Relaxed structures: P63/mmc AlTi4N3(0001) on Im-3m W(111)

9 cells of AlTi4N3(0001) on 4 of W(111), with [2-1-10] along [10-1]; the film is strained by +0.0% and +0.0% in the plane and +0.1% along its normal. The learned potential PET-MAD placed the film on the substrate, for up to three pairs of terminations. DFT then relaxed up to 6 Å on each side of the interface, with the rest of the substrate held and the rest of the film rigid, and the same atoms of each slab alone.

The interface (9 Al, 27 N, 36 Ti and 52 W atoms), relaxed in r2SCAN+rVV10:
124
Lattice="8.9346 0 0 -4.4673 7.7376 0 0 0 35.84" pbc="T T F"
W -2.229 3.865 6.929
W 2.238 3.865 6.929
W -4.463 7.734 6.929
W 0.005 7.734 6.929
W 2.24 1.286 7.659
W 6.708 1.286 7.659
W 0.007 5.154 7.659
W 4.474 5.154 7.659
W 0.004 2.573 8.446
W 4.471 2.573 8.446
W -2.229 6.442 8.446
W 2.238 6.442 8.446
W -2.23 3.867 9.416
W 2.238 3.867 9.416
W -4.463 7.735 9.416
W 0.004 7.735 9.416
W 2.237 1.288 10.332
W 6.704 1.288 10.332
W 0.003 5.157 10.332
W 4.47 5.157 10.332
W 0.002 2.579 11.242
W 4.469 2.579 11.242
W -2.232 6.447 11.242
W 2.235 6.447 11.242
W 0 0 12.165
W 4.467 0 12.165
W -2.234 3.869 12.165
W 2.234 3.869 12.165
W 2.239 1.287 13.102
W 6.705 1.285 13.084
W 0.006 5.158 13.084
W 4.468 5.159 13.081
W 0.008 2.575 13.982
W 4.455 2.574 13.984
W 2.235 6.447 13.997
W -2.235 6.462 13.984
W -2.232 3.869 14.815
W 2.231 3.881 14.878
W 0.012 7.731 14.874
W 4.455 7.734 14.878
W 6.695 1.261 15.837
W 0.022 5.179 15.837
W 4.449 5.17 15.832
W 2.23 1.292 15.902
W -0.026 2.595 16.741
W 4.485 2.601 16.745
W -2.243 6.423 16.745
W 2.23 6.45 16.941
W 6.696 3.873 17.324
W 0.015 0.021 17.409
W 4.425 0.025 17.398
W 2.224 3.847 17.411
Ti 6.695 2.127 19.365
Ti -0.72 4.759 19.36
Ti 5.171 4.761 19.355
Ti 0.752 2.154 19.484
Ti 3.697 2.157 19.483
Ti -2.245 7.34 19.482
Ti 2.225 4.763 19.715
Ti 0.752 7.312 19.707
Ti 3.697 7.311 19.717
N -0.757 3.026 20.604
N 5.204 3.025 20.607
N -2.243 5.601 20.606
N 0.75 0.452 20.726
N 3.699 0.452 20.719
N 6.689 0.502 20.698
N 2.225 3.008 20.726
N 0.684 5.576 20.697
N 3.765 5.573 20.7
Ti 6.691 3.884 21.798
Ti -0.761 1.317 21.881
Ti 2.224 1.304 21.879
Ti 5.21 1.317 21.878
Ti 0.72 3.883 21.88
Ti 3.733 3.883 21.88
Ti -3.722 6.446 21.881
Ti -0.761 6.449 21.877
Ti 2.224 6.463 21.944
N 0.731 2.166 23.145
N 3.712 2.164 23.145
N 6.689 2.177 23.129
N -0.767 4.739 23.129
N 5.215 4.736 23.131
N -2.244 7.323 23.145
N 2.222 4.731 23.157
N 0.723 7.329 23.157
N 3.722 7.331 23.158
Ti 0.735 0.444 24.384
Ti 3.713 0.444 24.384
Ti 6.691 0.444 24.384
Ti -0.754 3.023 24.384
Ti 2.224 3.023 24.384
Ti 5.202 3.023 24.384
Ti -2.244 5.603 24.384
Ti 0.735 5.603 24.384
Ti 3.713 5.603 24.384
N -0.751 1.304 25.58
N 2.227 1.304 25.58
N 5.205 1.304 25.58
N -2.24 3.884 25.58
N 0.738 3.884 25.58
N 3.716 3.884 25.58
N -3.729 6.463 25.58
N -0.751 6.463 25.58
N 2.227 6.463 25.58
Ti 0.737 2.163 26.733
Ti 3.715 2.163 26.733
Ti 6.693 2.163 26.733
Ti -0.752 4.742 26.733
Ti 2.226 4.742 26.733
Ti 5.204 4.742 26.733
Ti -2.241 7.322 26.733
Ti 0.737 7.322 26.733
Ti 3.715 7.322 26.733
Al 0.737 0.441 28.954
Al 3.716 0.441 28.954
Al 6.694 0.441 28.954
Al -0.752 3.02 28.954
Al 2.227 3.02 28.954
Al 5.205 3.02 28.954
Al -2.241 5.599 28.954
Al 0.737 5.599 28.954
Al 3.716 5.599 28.954

The strained slab of P63/mmc AlTi4N3(0001) alone (9 Al, 27 N and 36 Ti atoms), relaxed in r2SCAN+rVV10:
72
Lattice="8.9346 0 0 -4.4673 7.7376 0 0 0 23.04" pbc="T T F"
Ti 0.731 2.171 6.833
Ti 3.709 2.171 6.833
Ti 6.687 2.171 6.833
Ti -0.759 4.75 6.833
Ti 2.22 4.75 6.833
Ti 5.198 4.75 6.833
Ti -2.248 7.329 6.833
Ti 0.731 7.329 6.833
Ti 3.709 7.329 6.833
N 0.73 0.452 7.947
N 3.708 0.452 7.947
N 6.687 0.452 7.947
N -0.759 3.031 7.947
N 2.219 3.031 7.947
N 5.198 3.031 7.947
N -2.248 5.61 7.947
N 0.73 5.61 7.947
N 3.708 5.61 7.947
Ti -0.756 1.31 9.159
Ti 2.222 1.31 9.159
Ti 5.2 1.31 9.159
Ti -2.245 3.889 9.159
Ti 0.733 3.889 9.159
Ti 3.711 3.889 9.159
Ti -3.734 6.468 9.159
Ti -0.756 6.468 9.159
Ti 2.222 6.468 9.159
N 0.728 2.172 10.423
N 3.707 2.172 10.423
N 6.685 2.172 10.423
N -0.761 4.751 10.423
N 2.217 4.751 10.423
N 5.196 4.751 10.423
N -2.25 7.331 10.423
N 0.728 7.331 10.423
N 3.706 7.331 10.423
Ti 0.729 0.452 11.661
Ti 3.707 0.452 11.661
Ti 6.685 0.452 11.661
Ti -0.76 3.031 11.661
Ti 2.218 3.031 11.661
Ti 5.196 3.031 11.661
Ti -2.249 5.61 11.661
Ti 0.729 5.61 11.661
Ti 3.707 5.61 11.661
N -0.757 1.312 12.856
N 2.221 1.312 12.856
N 5.199 1.312 12.856
N -2.246 3.891 12.856
N 0.732 3.891 12.856
N 3.71 3.891 12.856
N -3.735 6.47 12.856
N -0.757 6.47 12.856
N 2.221 6.47 12.856
Ti 0.731 2.171 14.009
Ti 3.71 2.171 14.009
Ti 6.688 2.171 14.009
Ti -0.758 4.75 14.009
Ti 2.22 4.75 14.009
Ti 5.199 4.75 14.009
Ti -2.247 7.329 14.009
Ti 0.731 7.329 14.009
Ti 3.71 7.329 14.009
Al 0.732 0.448 16.231
Al 3.71 0.448 16.231
Al 6.688 0.448 16.231
Al -0.757 3.027 16.231
Al 2.221 3.027 16.231
Al 5.199 3.027 16.231
Al -2.247 5.607 16.231
Al 0.732 5.607 16.231
Al 3.71 5.607 16.231

The interface (9 Al, 27 N, 36 Ti and 52 W atoms), relaxed in r2SCAN+rVV10:
124
Lattice="8.9346 0 0 -4.4673 7.7376 0 0 0 35.84" pbc="T T F"
W -2.229 3.865 7.01
W 2.238 3.865 7.01
W -4.463 7.734 7.01
W 0.005 7.734 7.01
W 2.24 1.286 7.74
W 6.708 1.286 7.74
W 0.007 5.154 7.74
W 4.474 5.154 7.74
W 0.004 2.573 8.527
W 4.471 2.573 8.527
W -2.229 6.442 8.527
W 2.238 6.442 8.527
W -2.23 3.867 9.497
W 2.238 3.867 9.497
W -4.463 7.735 9.497
W 0.004 7.735 9.497
W 2.237 1.288 10.413
W 6.704 1.288 10.413
W 0.003 5.157 10.413
W 4.47 5.157 10.413
W 0.002 2.579 11.323
W 4.469 2.579 11.323
W -2.232 6.447 11.323
W 2.235 6.447 11.323
W 0 0 12.246
W 4.467 0 12.246
W -2.234 3.869 12.246
W 2.234 3.869 12.246
W 2.232 1.29 13.169
W 6.706 1.291 13.173
W 0.001 5.153 13.173
W 4.469 5.157 13.184
W -0.001 2.58 14.105
W 4.467 2.582 14.06
W -2.236 6.447 14.06
W 2.232 6.449 14.059
W 0.001 0.017 14.993
W -2.219 3.86 14.993
W 2.219 3.859 14.993
W 0.001 7.737 14.98
W 2.225 1.294 15.886
W 6.721 1.296 15.885
W 0.004 5.137 15.886
W 4.47 5.156 15.905
W 4.468 2.562 16.805
W -2.219 6.455 16.805
W 2.216 6.457 16.801
W 0.004 2.576 17.04
W 4.464 0.001 17.538
W 2.305 3.906 17.563
W 6.641 3.902 17.565
W 4.47 7.655 17.562
Al 2.458 1.157 18.731
Al 6.487 1.171 18.713
Al -0.007 5.402 18.716
Al 4.464 3.439 19.4
Al -2.983 6.017 19.4
Al 2.977 6.017 19.402
Al 0 1.058 19.783
Al -1.315 3.336 19.787
Al 1.315 3.336 19.782
Ti 4.459 0.001 21.477
Ti 7.42 0 21.707
Ti 2.986 2.563 21.704
Ti 5.941 2.56 21.703
Ti -1.483 5.177 21.703
Ti 1.474 5.176 21.706
Ti 4.463 5.157 21.667
Ti -2.964 7.734 21.704
Ti -0.004 2.578 21.872
N 4.462 1.695 22.819
N 2.966 4.294 22.83
N 5.959 4.294 22.834
N -1.473 6.89 22.819
N 1.461 6.891 22.818
N 4.462 6.886 22.83
N 1.509 1.705 22.892
N 7.417 1.705 22.894
N -0.005 4.326 22.894
Ti 2.988 0.851 24.031
Ti 5.938 0.85 24.03
Ti 4.46 3.446 24.038
Ti -2.991 6.016 24.038
Ti -0.004 6.034 24.03
Ti 2.983 6.012 24.037
Ti -0.004 0.838 24.077
Ti -1.512 3.449 24.08
Ti 1.503 3.449 24.077
N 1.484 -0.001 25.303
N 4.462 -0.001 25.303
N 7.441 -0.001 25.303
N -0.005 2.579 25.303
N 2.973 2.579 25.303
N 5.952 2.579 25.303
N -1.494 5.158 25.303
N 1.484 5.158 25.303
N 4.462 5.158 25.303
Ti 1.481 1.719 26.541
Ti 4.459 1.719 26.541
Ti 7.437 1.719 26.541
Ti -0.008 4.298 26.541
Ti 2.97 4.298 26.541
Ti 5.948 4.298 26.541
Ti -1.498 6.878 26.541
Ti 1.481 6.878 26.541
Ti 4.459 6.878 26.541
N -0.008 0.86 27.773
N 2.97 0.86 27.773
N 5.949 0.86 27.773
N -1.497 3.439 27.773
N 1.481 3.439 27.773
N 4.46 3.439 27.773
N -2.986 6.018 27.773
N -0.008 6.018 27.773
N 2.97 6.018 27.773
Ti -0.007 2.574 28.906
Ti 2.971 2.574 28.906
Ti 5.949 2.574 28.906
Ti -1.496 5.153 28.906
Ti 1.482 5.153 28.906
Ti 4.46 5.153 28.906
Ti -2.985 7.732 28.906
Ti -0.007 7.732 28.906
Ti 2.971 7.732 28.906

The strained slab of P63/mmc AlTi4N3(0001) alone (9 Al, 27 N and 36 Ti atoms), relaxed in r2SCAN+rVV10:
72
Lattice="8.9346 0 0 -4.4673 7.7376 0 0 0 23.04" pbc="T T F"
Al -0.012 0.858 6.802
Al 2.966 0.858 6.803
Al 5.944 0.859 6.803
Al -1.502 3.437 6.802
Al 1.477 3.437 6.802
Al 4.455 3.437 6.803
Al -2.99 6.016 6.803
Al -0.013 6.016 6.803
Al 2.966 6.017 6.802
Ti 1.473 0.001 9.015
Ti 4.451 0.001 9.016
Ti 7.429 0.001 9.015
Ti -0.017 2.58 9.015
Ti 2.962 2.58 9.015
Ti 5.94 2.58 9.016
Ti -1.506 5.16 9.016
Ti 1.473 5.16 9.016
Ti 4.451 5.16 9.015
N 1.476 1.719 10.179
N 4.455 1.719 10.179
N 7.433 1.719 10.179
N -0.013 4.298 10.179
N 2.966 4.298 10.179
N 5.944 4.298 10.18
N -1.502 6.877 10.179
N 1.476 6.877 10.18
N 4.455 6.877 10.179
Ti -0.009 0.858 11.385
Ti 2.969 0.858 11.385
Ti 5.947 0.858 11.385
Ti -1.498 3.437 11.385
Ti 1.48 3.437 11.385
Ti 4.458 3.437 11.385
Ti -2.988 6.016 11.385
Ti -0.009 6.016 11.385
Ti 2.969 6.016 11.385
N 1.478 -0.001 12.628
N 4.456 -0.001 12.628
N 7.434 -0.001 12.628
N -0.011 2.578 12.628
N 2.967 2.578 12.628
N 5.945 2.578 12.628
N -1.5 5.158 12.628
N 1.478 5.158 12.628
N 4.456 5.158 12.628
Ti 1.474 1.719 13.866
Ti 4.452 1.719 13.866
Ti 7.43 1.719 13.866
Ti -0.015 4.298 13.866
Ti 2.963 4.298 13.866
Ti 5.941 4.298 13.866
Ti -1.504 6.877 13.866
Ti 1.474 6.877 13.866
Ti 4.452 6.877 13.866
N -0.014 0.86 15.097
N 2.964 0.86 15.097
N 5.942 0.86 15.097
N -1.503 3.439 15.097
N 1.475 3.439 15.097
N 4.453 3.439 15.097
N -2.993 6.018 15.097
N -0.014 6.018 15.097
N 2.964 6.018 15.097
Ti -0.014 2.574 16.231
Ti 2.964 2.574 16.231
Ti 5.943 2.574 16.231
Ti -1.503 5.153 16.231
Ti 1.475 5.153 16.231
Ti 4.453 5.153 16.231
Ti -2.992 7.732 16.231
Ti -0.014 7.732 16.231
Ti 2.964 7.732 16.231
